Relaxed structures from a DFT study of an adlayer of SiH on Si-terminated TaSi2(10-12)

They can include metastable forms and reference structures, such as a clean host or a free molecule. Learned potentials proposed many of the starting structures, and made any amorphous part.

A slab (H6Si66Ta27), relaxed in rev-vdW-DF2 with the first 45 atoms held:
99
Lattice="14.3049 0 0 -4.6427 10.6756 0 0 0 25" pbc="T T F"
Si 10.787 1.638 6
Si 6.519 2.264 6.038
Si -0.298 5.197 6
Si 9.74 5.822 6.038
Si 2.923 8.755 6
Si -1.344 9.381 6.038
Si 13.721 0.529 6.488
Si 2.636 4.087 6.488
Si 5.857 7.646 6.488
Ta 8.317 0.564 6.88
Si 4.068 1.101 6.86
Ta 11.538 4.123 6.88
Si 7.289 4.66 6.86
Ta 0.454 7.681 6.88
Si 10.509 8.218 6.86
Ta 0.257 3.004 7.31
Ta 3.478 6.563 7.31
Ta 6.698 10.121 7.31
Ta 1.67 0.107 7.74
Ta 4.891 3.665 7.74
Ta 8.112 7.224 7.74
Si 9.069 3.049 7.759
Si -2.015 6.607 7.759
Si 1.205 10.166 7.759
Si 12.182 1.921 8.132
Si 1.098 5.48 8.132
Si 4.319 9.038 8.132
Si 6.761 2.045 8.581
Si 2.493 2.671 8.62
Si 9.981 5.604 8.581
Si 5.714 6.229 8.62
Si -1.103 9.162 8.581
Si 8.935 9.788 8.62
Si 9.695 0.936 9.069
Si -1.389 4.494 9.069
Si 1.831 8.053 9.069
Si 0.042 1.508 9.442
Si 3.263 5.067 9.442
Si 6.483 8.625 9.442
Ta 4.291 0.971 9.461
Ta 7.512 4.53 9.461
Ta 10.733 8.088 9.461
Ta 10.536 3.411 9.891
Ta -0.548 6.97 9.891
Ta 2.672 10.528 9.891
Ta 11.947 0.503 10.338
Si 5.064 3.465 10.3
Ta 0.863 4.061 10.338
Si 8.285 7.023 10.3
Ta 4.083 7.62 10.338
Si -2.799 10.582 10.3
Si 8.182 2.308 10.714
Si 11.403 5.867 10.714
Si 0.319 9.425 10.714
Si 2.779 2.496 11.159
Si 12.776 3.056 11.166
Si 5.999 6.055 11.159
Si 1.692 6.614 11.166
Si 9.22 9.613 11.159
Si 4.912 10.173 11.166
Si 5.659 1.325 11.665
Si 8.88 4.884 11.666
Si -2.205 8.442 11.665
Ta 0.347 1.448 12.004
Ta 3.568 5.007 12.004
Ta 6.788 8.565 12.004
Si 10.354 1.909 12.187
Si -0.73 5.468 12.187
Si 2.491 9.026 12.187
Ta 3.252 0.269 12.466
Ta 6.472 3.828 12.466
Ta 9.693 7.386 12.466
Ta 7.902 0.851 12.847
Ta 11.123 4.409 12.847
Ta 0.039 7.968 12.847
Si 12.228 0.382 13.015
Si 1.144 3.941 13.014
Si 4.365 7.5 13.014
Si 4.135 2.734 13.278
Si 7.355 6.293 13.278
Si -3.729 9.85 13.278
Si 12.874 2.68 13.601
Si 1.79 6.239 13.601
Si 5.011 9.798 13.601
Si 8.849 3.298 13.671
Si -2.234 6.858 13.671
Si 0.986 10.416 13.671
Si 2.026 1.955 14.1
Si 5.245 5.513 14.099
Si 8.467 9.07 14.1
Si 6.817 2.406 14.592
Si 10.04 5.965 14.594
Si -1.046 9.523 14.592
H 1.655 1.822 15.549
H 4.875 5.381 15.548
H 8.096 8.938 15.548
H 6.649 2.557 16.073
H 9.871 6.116 16.074
H -1.215 9.674 16.072

A slab (H6Si66Ta27), relaxed in rev-vdW-DF2 with the first 45 atoms held:
99
Lattice="14.3049 0 0 -4.6427 10.6756 0 0 0 25" pbc="T T F"
Si 10.787 1.638 6
Si 6.519 2.264 6.038
Si -0.298 5.197 6
Si 9.74 5.822 6.038
Si 2.923 8.755 6
Si -1.344 9.381 6.038
Si 13.721 0.529 6.488
Si 2.636 4.087 6.488
Si 5.857 7.646 6.488
Ta 8.317 0.564 6.88
Si 4.068 1.101 6.86
Ta 11.538 4.123 6.88
Si 7.289 4.66 6.86
Ta 0.454 7.681 6.88
Si 10.509 8.218 6.86
Ta 0.257 3.004 7.31
Ta 3.478 6.563 7.31
Ta 6.698 10.121 7.31
Ta 1.67 0.107 7.74
Ta 4.891 3.665 7.74
Ta 8.112 7.224 7.74
Si 9.069 3.049 7.759
Si -2.015 6.607 7.759
Si 1.205 10.166 7.759
Si 12.182 1.921 8.132
Si 1.098 5.48 8.132
Si 4.319 9.038 8.132
Si 6.761 2.045 8.581
Si 2.493 2.671 8.62
Si 9.981 5.604 8.581
Si 5.714 6.229 8.62
Si -1.103 9.162 8.581
Si 8.935 9.788 8.62
Si 9.695 0.936 9.069
Si -1.389 4.494 9.069
Si 1.831 8.053 9.069
Si 0.042 1.508 9.442
Si 3.263 5.067 9.442
Si 6.483 8.625 9.442
Ta 4.291 0.971 9.461
Ta 7.512 4.53 9.461
Ta 10.733 8.088 9.461
Ta 10.536 3.411 9.891
Ta -0.548 6.97 9.891
Ta 2.672 10.528 9.891
Si 5.046 3.461 10.319
Si 8.258 7.021 10.309
Ta 4.071 7.613 10.348
Si -2.811 10.57 10.292
Ta 11.951 0.51 10.354
Ta 0.86 4.068 10.351
Si 8.192 2.289 10.691
Si 11.409 5.879 10.69
Si 0.314 9.425 10.696
Si 2.753 2.449 11.136
Si 12.77 3.085 11.147
Si 5.97 6.055 11.183
Si 1.658 6.622 11.187
Si 9.235 9.617 11.178
Si 4.907 10.091 11.172
Si 5.633 1.335 11.643
Si 8.914 4.885 11.603
Si -2.246 8.453 11.737
Ta 0.281 1.45 11.97
Ta 3.502 4.942 12.021
Ta 6.846 8.547 12.086
Si 10.391 1.96 12.18
Si -0.742 5.494 12.178
Si 2.464 9.133 12.21
Ta 3.258 0.231 12.381
Ta 6.544 3.79 12.404
Ta 9.721 7.336 12.399
Ta 11.14 4.465 12.828
Ta 7.87 0.991 12.88
Ta 0.001 8.033 12.851
Si 12.251 0.373 13.07
Si 1.114 3.888 13.052
Si 3.836 7.311 13.095
Si -3.61 9.891 13.313
Si 3.953 2.635 13.39
Si 7.395 6.162 13.377
Si 12.904 2.768 13.583
Si 8.865 3.385 13.632
Si 5.294 10.327 13.578
Si 1.62 6.195 13.659
Si -2.222 6.848 13.674
Si 0.905 10.47 13.65
Si 1.805 1.685 14.083
Si 5.114 5.132 14.083
Si 8.649 9.042 14.097
Si 5.76 7.697 14.334
Si 6.012 2.156 14.51
Si 9.5 5.734 14.522
H 1.419 1.651 15.53
H 4.757 4.954 15.534
H 8.342 8.882 15.561
H 5.738 8.003 15.796
H 6.227 2.413 15.974
H 9.634 5.96 15.996

A slab (H6Si66Ta27), relaxed in rev-vdW-DF2 with the first 45 atoms held:
99
Lattice="14.3049 0 0 -4.6427 10.6756 0 0 0 25" pbc="T T F"
Si 10.787 1.638 6
Si 6.519 2.264 6.038
Si -0.298 5.197 6
Si 9.74 5.822 6.038
Si 2.923 8.755 6
Si -1.344 9.381 6.038
Si 13.721 0.529 6.488
Si 2.636 4.087 6.488
Si 5.857 7.646 6.488
Ta 8.317 0.564 6.88
Si 4.068 1.101 6.86
Ta 11.538 4.123 6.88
Si 7.289 4.66 6.86
Ta 0.454 7.681 6.88
Si 10.509 8.218 6.86
Ta 0.257 3.004 7.31
Ta 3.478 6.563 7.31
Ta 6.698 10.121 7.31
Ta 1.67 0.107 7.74
Ta 4.891 3.665 7.74
Ta 8.112 7.224 7.74
Si 9.069 3.049 7.759
Si -2.015 6.607 7.759
Si 1.205 10.166 7.759
Si 12.182 1.921 8.132
Si 1.098 5.48 8.132
Si 4.319 9.038 8.132
Si 6.761 2.045 8.581
Si 2.493 2.671 8.62
Si 9.981 5.604 8.581
Si 5.714 6.229 8.62
Si -1.103 9.162 8.581
Si 8.935 9.788 8.62
Si 9.695 0.936 9.069
Si -1.389 4.494 9.069
Si 1.831 8.053 9.069
Si 0.042 1.508 9.442
Si 3.263 5.067 9.442
Si 6.483 8.625 9.442
Ta 4.291 0.971 9.461
Ta 7.512 4.53 9.461
Ta 10.733 8.088 9.461
Ta 10.536 3.411 9.891
Ta -0.548 6.97 9.891
Ta 2.672 10.528 9.891
Ta 11.948 0.508 10.341
Si 5.04 3.454 10.31
Ta 0.864 4.067 10.341
Si 8.261 7.012 10.311
Ta 4.084 7.625 10.341
Si -2.824 10.571 10.31
Si 8.197 2.309 10.695
Si 11.418 5.868 10.695
Si 0.333 9.426 10.695
Si 2.752 2.46 11.146
Si 5.973 6.018 11.146
Si 9.194 9.576 11.146
Si 12.773 3.071 11.179
Si 1.688 6.63 11.18
Si 4.909 10.188 11.18
Si 5.656 1.327 11.64
Si 8.877 4.886 11.639
Si -2.208 8.445 11.639
Ta 0.306 1.409 12.019
Ta 3.526 4.968 12.018
Ta 6.746 8.527 12.018
Si 10.391 1.946 12.22
Si -0.693 5.505 12.218
Si 2.528 9.063 12.221
Ta 3.278 0.219 12.401
Ta 6.499 3.777 12.401
Ta 9.721 7.336 12.403
Ta 7.913 0.967 12.865
Ta 11.134 4.525 12.866
Ta 0.05 8.083 12.866
Si 12.245 0.341 13.014
Si 1.16 3.898 13.014
Si 4.381 7.458 13.013
Si 4.057 2.677 13.35
Si 7.276 6.236 13.351
Si -3.807 9.794 13.351
Si 12.8 2.679 13.613
Si 8.836 3.363 13.641
Si 1.713 6.235 13.614
Si -2.246 6.921 13.641
Si 4.934 9.796 13.614
Si 0.972 10.479 13.642
Si 1.917 1.778 14.083
Si 5.135 5.336 14.082
Si 8.356 8.895 14.082
Si 6.065 2.084 14.536
Si 9.286 5.645 14.536
Si -1.798 9.205 14.534
H 1.576 1.703 15.542
H 4.796 5.261 15.542
H 8.018 8.822 15.543
H 6.275 2.36 15.997
H 9.492 5.919 15.998
H -1.589 9.479 15.996

A slab (H9Si69Ta27), relaxed in rev-vdW-DF2 with the first 45 atoms held:
105
Lattice="14.3049 0 0 -4.6427 10.6756 0 0 0 25" pbc="T T F"
Si 10.787 1.638 6
Si 6.519 2.264 6.038
Si -0.298 5.197 6
Si 9.74 5.822 6.038
Si 2.923 8.755 6
Si -1.344 9.381 6.038
Si 13.721 0.529 6.488
Si 2.636 4.087 6.488
Si 5.857 7.646 6.488
Ta 8.317 0.564 6.88
Si 4.068 1.101 6.86
Ta 11.538 4.123 6.88
Si 7.289 4.66 6.86
Ta 0.454 7.681 6.88
Si 10.509 8.218 6.86
Ta 0.257 3.004 7.31
Ta 3.478 6.563 7.31
Ta 6.698 10.121 7.31
Ta 1.67 0.107 7.74
Ta 4.891 3.665 7.74
Ta 8.112 7.224 7.74
Si 9.069 3.049 7.759
Si -2.015 6.607 7.759
Si 1.205 10.166 7.759
Si 12.182 1.921 8.132
Si 1.098 5.48 8.132
Si 4.319 9.038 8.132
Si 6.761 2.045 8.581
Si 2.493 2.671 8.62
Si 9.981 5.604 8.581
Si 5.714 6.229 8.62
Si -1.103 9.162 8.581
Si 8.935 9.788 8.62
Si 9.695 0.936 9.069
Si -1.389 4.494 9.069
Si 1.831 8.053 9.069
Si 0.042 1.508 9.442
Si 3.263 5.067 9.442
Si 6.483 8.625 9.442
Ta 4.291 0.971 9.461
Ta 7.512 4.53 9.461
Ta 10.733 8.088 9.461
Ta 10.536 3.411 9.891
Ta -0.548 6.97 9.891
Ta 2.672 10.528 9.891
Si 5.052 3.455 10.303
Si 8.266 7.008 10.309
Ta 4.084 7.615 10.32
Si -2.833 10.572 10.312
Ta 11.927 0.497 10.363
Ta 0.868 4.088 10.371
Si 8.175 2.308 10.692
Si 11.42 5.849 10.679
Si 0.325 9.417 10.682
Si 5.979 6.015 11.147
Si 2.77 2.478 11.156
Si 12.771 2.989 11.168
Si 1.7 6.675 11.209
Si 9.195 9.604 11.178
Si 4.887 10.172 11.205
Si 5.661 1.319 11.629
Si 8.859 4.871 11.64
Si -2.184 8.434 11.605
Ta 3.523 4.984 12.022
Ta 6.757 8.499 11.998
Ta 0.383 1.424 12.091
Si 2.487 9.079 12.116
Si 10.32 2.031 12.209
Si -0.719 5.544 12.191
Ta 3.253 0.208 12.413
Ta 6.457 3.771 12.42
Ta 9.726 7.326 12.402
Ta 7.876 0.929 12.883
Ta 11.108 4.567 12.857
Ta 0.042 8.088 12.862
Si 4.366 7.491 12.955
Si 11.739 0.249 13.1
Si 1.115 3.919 13.069
Si 4.16 2.711 13.342
Si 7.258 6.205 13.372
Si -3.718 9.701 13.382
Si -1.193 3.192 13.584
Si -2.274 6.959 13.647
Si 8.783 3.35 13.691
Si 1.77 6.255 13.668
Si 5.093 9.749 13.726
Si 0.886 10.527 13.732
Si 2.127 1.88 14.111
Si 5.119 5.403 14.091
Si 8.33 8.709 14.094
Si 13.64 0.564 14.361
Si 6.17 2.051 14.574
Si 9.264 5.612 14.553
Si -1.678 9.226 14.552
Si 1.654 8.351 14.995
Si 3.289 10.115 15.109
H 4.732 5.326 15.54
H 7.979 8.514 15.545
H 1.83 1.766 15.581
H 13.598 0.874 15.819
H 6.336 2.342 16.036
H 9.503 5.904 16.006
H -1.474 9.49 16.014
H 1.176 8.001 16.379
H 3.515 10.569 16.523

A slab (H9Si69Ta27), relaxed in rev-vdW-DF2 with the first 45 atoms held:
105
Lattice="14.3049 0 0 -4.6427 10.6756 0 0 0 25" pbc="T T F"
Si 10.787 1.638 6
Si 6.519 2.264 6.038
Si -0.298 5.197 6
Si 9.74 5.822 6.038
Si 2.923 8.755 6
Si -1.344 9.381 6.038
Si 13.721 0.529 6.488
Si 2.636 4.087 6.488
Si 5.857 7.646 6.488
Ta 8.317 0.564 6.88
Si 4.068 1.101 6.86
Ta 11.538 4.123 6.88
Si 7.289 4.66 6.86
Ta 0.454 7.681 6.88
Si 10.509 8.218 6.86
Ta 0.257 3.004 7.31
Ta 3.478 6.563 7.31
Ta 6.698 10.121 7.31
Ta 1.67 0.107 7.74
Ta 4.891 3.665 7.74
Ta 8.112 7.224 7.74
Si 9.069 3.049 7.759
Si -2.015 6.607 7.759
Si 1.205 10.166 7.759
Si 12.182 1.921 8.132
Si 1.098 5.48 8.132
Si 4.319 9.038 8.132
Si 6.761 2.045 8.581
Si 2.493 2.671 8.62
Si 9.981 5.604 8.581
Si 5.714 6.229 8.62
Si -1.103 9.162 8.581
Si 8.935 9.788 8.62
Si 9.695 0.936 9.069
Si -1.389 4.494 9.069
Si 1.831 8.053 9.069
Si 0.042 1.508 9.442
Si 3.263 5.067 9.442
Si 6.483 8.625 9.442
Ta 4.291 0.971 9.461
Ta 7.512 4.53 9.461
Ta 10.733 8.088 9.461
Ta 10.536 3.411 9.891
Ta -0.548 6.97 9.891
Ta 2.672 10.528 9.891
Si 5.051 3.455 10.303
Si 8.266 7.008 10.309
Ta 4.084 7.615 10.32
Si -2.833 10.572 10.312
Ta 11.927 0.497 10.363
Ta 0.868 4.088 10.371
Si 8.175 2.308 10.692
Si 11.42 5.849 10.679
Si 0.325 9.418 10.681
Si 5.979 6.015 11.146
Si 2.77 2.477 11.156
Si 12.771 2.99 11.167
Si 1.7 6.675 11.21
Si 9.195 9.604 11.178
Si 4.887 10.172 11.206
Si 5.66 1.319 11.63
Si 8.859 4.871 11.64
Si -2.184 8.433 11.606
Ta 3.524 4.984 12.021
Ta 6.757 8.498 11.998
Ta 0.383 1.424 12.091
Si 2.488 9.078 12.116
Si 10.32 2.03 12.208
Si -0.718 5.545 12.194
Ta 3.252 0.207 12.415
Ta 6.457 3.771 12.42
Ta 9.725 7.326 12.401
Ta 7.876 0.93 12.883
Ta 11.109 4.566 12.857
Ta 0.043 8.091 12.863
Si 4.366 7.492 12.955
Si 11.739 0.249 13.1
Si 1.117 3.921 13.068
Si 4.158 2.712 13.342
Si 7.258 6.205 13.37
Si -3.718 9.702 13.383
Si -1.191 3.191 13.583
Si -2.276 6.957 13.65
Si 8.785 3.351 13.69
Si 1.771 6.257 13.668
Si 5.094 9.747 13.727
Si 0.888 10.527 13.728
Si 2.125 1.882 14.111
Si 5.119 5.405 14.091
Si 8.332 8.71 14.094
Si 13.64 0.564 14.361
Si 6.168 2.048 14.574
Si 9.266 5.614 14.552
Si -1.68 9.217 14.555
Si 1.651 8.349 14.998
Si 3.287 10.114 15.108
H 4.734 5.329 15.54
H 7.981 8.515 15.545
H 1.827 1.769 15.581
H 13.598 0.877 15.82
H 6.334 2.34 16.036
H 9.505 5.906 16.004
H -1.485 9.486 16.018
H 1.178 7.996 16.382
H 3.516 10.57 16.521

A slab (H9Si69Ta27), relaxed in rev-vdW-DF2 with the first 45 atoms held:
105
Lattice="14.3049 0 0 -4.6427 10.6756 0 0 0 25" pbc="T T F"
Si 10.787 1.638 6
Si 6.519 2.264 6.038
Si -0.298 5.197 6
Si 9.74 5.822 6.038
Si 2.923 8.755 6
Si -1.344 9.381 6.038
Si 13.721 0.529 6.488
Si 2.636 4.087 6.488
Si 5.857 7.646 6.488
Ta 8.317 0.564 6.88
Si 4.068 1.101 6.86
Ta 11.538 4.123 6.88
Si 7.289 4.66 6.86
Ta 0.454 7.681 6.88
Si 10.509 8.218 6.86
Ta 0.257 3.004 7.31
Ta 3.478 6.563 7.31
Ta 6.698 10.121 7.31
Ta 1.67 0.107 7.74
Ta 4.891 3.665 7.74
Ta 8.112 7.224 7.74
Si 9.069 3.049 7.759
Si -2.015 6.607 7.759
Si 1.205 10.166 7.759
Si 12.182 1.921 8.132
Si 1.098 5.48 8.132
Si 4.319 9.038 8.132
Si 6.761 2.045 8.581
Si 2.493 2.671 8.62
Si 9.981 5.604 8.581
Si 5.714 6.229 8.62
Si -1.103 9.162 8.581
Si 8.935 9.788 8.62
Si 9.695 0.936 9.069
Si -1.389 4.494 9.069
Si 1.831 8.053 9.069
Si 0.042 1.508 9.442
Si 3.263 5.067 9.442
Si 6.483 8.625 9.442
Ta 4.291 0.971 9.461
Ta 7.512 4.53 9.461
Ta 10.733 8.088 9.461
Ta 10.536 3.411 9.891
Ta -0.548 6.97 9.891
Ta 2.672 10.528 9.891
Si 5.056 3.451 10.307
Si 8.267 7.007 10.301
Ta 4.086 7.621 10.31
Si -2.835 10.578 10.308
Ta 11.937 0.504 10.363
Ta 0.864 4.069 10.372
Si 8.176 2.312 10.672
Si 11.381 5.851 10.722
Si 0.334 9.403 10.679
Si 2.778 2.503 11.166
Si 12.752 3.021 11.203
Si 5.936 5.971 11.204
Si 1.699 6.582 11.181
Si 9.188 9.605 11.159
Si 4.894 10.168 11.159
Si 5.672 1.295 11.601
Si -2.175 8.455 11.592
Si 8.841 4.91 11.726
Ta 3.559 4.987 12.036
Ta 6.695 8.493 12.003
Ta 0.352 1.417 12.083
Si 10.363 1.964 12.102
Si -0.733 5.556 12.186
Si 2.508 9.049 12.154
Ta 3.282 0.246 12.39
Ta 6.539 3.708 12.438
Ta 9.7 7.38 12.413
Ta 7.873 0.896 12.793
Ta 0.049 8.084 12.859
Ta 11.066 4.513 12.96
Si 4.367 7.476 12.961
Si 11.647 0.153 13.129
Si 0.813 3.845 13.05
Si 7.273 6.3 13.233
Si 4.222 2.697 13.351
Si -3.705 9.732 13.356
Si 8.855 3.091 13.568
Si 2.113 6.732 13.61
Si -2.187 6.997 13.633
Si 12.956 2.988 13.66
Si 4.844 9.801 13.669
Si 0.934 10.441 13.66
Si 2.07 1.723 14.11
Si 8.27 8.742 14.085
Si 13.58 0.553 14.355
Si 2.658 4.238 14.379
Si 6.196 1.989 14.547
Si -1.644 9.349 14.53
Si 10.101 6.521 14.804
Si 7.055 4.708 14.866
Si 9.419 4.389 15.392
H 7.848 8.542 15.517
H 1.76 1.502 15.568
H 13.596 0.814 15.825
H 2.665 4.488 15.851
H 6.447 2.181 16.016
H -1.461 9.594 15.998
H 6.22 4.974 16.084
H 10.461 7.226 16.086
H 9.896 3.725 16.643

A slab (H9Si69Ta27), relaxed in rev-vdW-DF2 with the first 45 atoms held:
105
Lattice="14.3049 0 0 -4.6427 10.6756 0 0 0 25" pbc="T T F"
Si 10.787 1.638 6
Si 6.519 2.264 6.038
Si -0.298 5.197 6
Si 9.74 5.822 6.038
Si 2.923 8.755 6
Si -1.344 9.381 6.038
Si 13.721 0.529 6.488
Si 2.636 4.087 6.488
Si 5.857 7.646 6.488
Ta 8.317 0.564 6.88
Si 4.068 1.101 6.86
Ta 11.538 4.123 6.88
Si 7.289 4.66 6.86
Ta 0.454 7.681 6.88
Si 10.509 8.218 6.86
Ta 0.257 3.004 7.31
Ta 3.478 6.563 7.31
Ta 6.698 10.121 7.31
Ta 1.67 0.107 7.74
Ta 4.891 3.665 7.74
Ta 8.112 7.224 7.74
Si 9.069 3.049 7.759
Si -2.015 6.607 7.759
Si 1.205 10.166 7.759
Si 12.182 1.921 8.132
Si 1.098 5.48 8.132
Si 4.319 9.038 8.132
Si 6.761 2.045 8.581
Si 2.493 2.671 8.62
Si 9.981 5.604 8.581
Si 5.714 6.229 8.62
Si -1.103 9.162 8.581
Si 8.935 9.788 8.62
Si 9.695 0.936 9.069
Si -1.389 4.494 9.069
Si 1.831 8.053 9.069
Si 0.042 1.508 9.442
Si 3.263 5.067 9.442
Si 6.483 8.625 9.442
Ta 4.291 0.971 9.461
Ta 7.512 4.53 9.461
Ta 10.733 8.088 9.461
Ta 10.536 3.411 9.891
Ta -0.548 6.97 9.891
Ta 2.672 10.528 9.891
Si 5.042 3.454 10.309
Ta 0.853 4.064 10.343
Si 8.272 7 10.295
Si -2.824 10.576 10.309
Ta 11.932 0.507 10.361
Ta 4.087 7.625 10.355
Si 8.186 2.299 10.672
Si 11.38 5.862 10.701
Si 0.329 9.403 10.68
Si 5.993 6.027 11.147
Si 9.182 9.612 11.15
Si 2.765 2.498 11.172
Si 12.744 3.008 11.196
Si 1.699 6.558 11.151
Si 4.891 10.175 11.168
Si 5.682 1.311 11.589
Si -2.187 8.441 11.603
Si 8.869 4.853 11.731
Ta 6.724 8.514 11.971
Ta 0.362 1.419 12.077
Ta 3.599 4.967 12.106
Si 2.483 9.059 12.147
Si 10.282 2.05 12.189
Si -0.737 5.599 12.22
Ta 3.274 0.227 12.414
Ta 6.478 3.776 12.414
Ta 9.677 7.371 12.396
Ta 7.871 0.867 12.781
Ta 11.116 4.542 12.937
Ta 0.027 8.118 12.867
Si 0.842 3.89 12.998
Si 11.623 0.196 13.098
Si 4.398 7.472 13.076
Si 7.38 6.265 13.291
Si 4.228 2.572 13.361
Si -3.731 9.724 13.352
Si -1.295 3.028 13.645
Si 2.071 6.817 13.574
Si 0.961 10.498 13.644
Si -2.283 6.979 13.666
Si 4.873 9.791 13.681
Si 8.638 3.108 13.76
Si 2.033 1.686 14.135
Si 5.366 5.436 14.127
Si 8.244 8.812 14.053
Si 13.546 0.604 14.347
Si 2.663 4.108 14.397
Si 6.261 2.094 14.541
Si -1.739 9.251 14.56
Si 9.662 6.34 14.791
Si 9.933 4.137 15.27
H 7.818 8.571 15.479
H 1.736 1.395 15.583
H 5.108 5.297 15.601
H 13.576 0.814 15.825
H 2.518 4.507 15.828
H 6.454 2.349 16.004
H 10.183 7.157 15.952
H -1.541 9.523 16.021
H 10.339 3.645 16.618

A slab (H12Si72Ta27), relaxed in rev-vdW-DF2 with the first 45 atoms held:
111
Lattice="14.3049 0 0 -4.6427 10.6756 0 0 0 25" pbc="T T F"
Si 10.787 1.638 6
Si 6.519 2.264 6.038
Si -0.298 5.197 6
Si 9.74 5.822 6.038
Si 2.923 8.755 6
Si -1.344 9.381 6.038
Si 13.721 0.529 6.488
Si 2.636 4.087 6.488
Si 5.857 7.646 6.488
Ta 8.317 0.564 6.88
Si 4.068 1.101 6.86
Ta 11.538 4.123 6.88
Si 7.289 4.66 6.86
Ta 0.454 7.681 6.88
Si 10.509 8.218 6.86
Ta 0.257 3.004 7.31
Ta 3.478 6.563 7.31
Ta 6.698 10.121 7.31
Ta 1.67 0.107 7.74
Ta 4.891 3.665 7.74
Ta 8.112 7.224 7.74
Si 9.069 3.049 7.759
Si -2.015 6.607 7.759
Si 1.205 10.166 7.759
Si 12.182 1.921 8.132
Si 1.098 5.48 8.132
Si 4.319 9.038 8.132
Si 6.761 2.045 8.581
Si 2.493 2.671 8.62
Si 9.981 5.604 8.581
Si 5.714 6.229 8.62
Si -1.103 9.162 8.581
Si 8.935 9.788 8.62
Si 9.695 0.936 9.069
Si -1.389 4.494 9.069
Si 1.831 8.053 9.069
Si 0.042 1.508 9.442
Si 3.263 5.067 9.442
Si 6.483 8.625 9.442
Ta 4.291 0.971 9.461
Ta 7.512 4.53 9.461
Ta 10.733 8.088 9.461
Ta 10.536 3.411 9.891
Ta -0.548 6.97 9.891
Ta 2.672 10.528 9.891
Si 5.037 3.457 10.303
Si 8.283 7.013 10.33
Ta 4.085 7.625 10.332
Si -2.832 10.562 10.308
Ta 11.933 0.493 10.372
Ta 0.857 4.089 10.404
Si 8.108 2.32 10.698
Si 11.409 5.823 10.732
Si 0.329 9.425 10.677
Si 2.793 2.469 11.135
Si 12.77 2.977 11.121
Si 5.999 6.024 11.149
Si 1.684 6.673 11.241
Si 9.209 9.583 11.186
Si 4.874 10.145 11.215
Si 5.691 1.33 11.629
Si 8.88 4.86 11.633
Si -2.164 8.422 11.585
Si 10.258 1.892 11.862
Ta 3.516 4.988 12.034
Ta 6.757 8.495 12.015
Ta 0.385 1.411 12.131
Si 2.494 9.094 12.129
Si -0.782 5.621 12.168
Ta 3.278 0.207 12.374
Ta 6.434 3.777 12.425
Ta 9.764 7.316 12.466
Ta 7.937 0.936 12.935
Ta 11.087 4.427 12.926
Ta 0.055 8.128 12.858
Si 4.357 7.467 12.953
Si 11.873 0.216 13.058
Si 1.385 3.786 13.098
Si 4.146 2.713 13.363
Si 7.241 6.249 13.409
Si -3.647 9.678 13.392
Si -1.009 3.305 13.521
Si 0.892 10.559 13.713
Si 8.553 3.637 13.826
Si 5.073 9.627 13.788
Si 1.823 6.371 13.853
Si -2.273 7.035 13.86
Si 5.134 5.395 14.114
Si 8.336 8.724 14.116
Si 2.183 1.717 14.151
Si 10.246 1.962 14.188
Si 13.731 0.497 14.401
Si 6.176 2.092 14.582
Si 9.364 5.78 14.578
Si -1.558 9.359 14.556
Si 0.456 4.845 15.09
Si 1.576 8.452 15.067
Si -1.935 5.096 15.189
Si 3.302 10.141 15.152
H 7.92 8.515 15.549
H 1.882 1.586 15.617
H 10.617 1.786 15.634
H 4.737 5.296 15.56
H 13.562 0.93 15.82
H 6.37 2.38 16.043
H 9.586 6.016 16.043
H -1.407 9.625 16.024
H 1.027 4.088 16.26
H 1.059 8.121 16.443
H 3.541 10.654 16.545
H 11.965 4.764 16.599
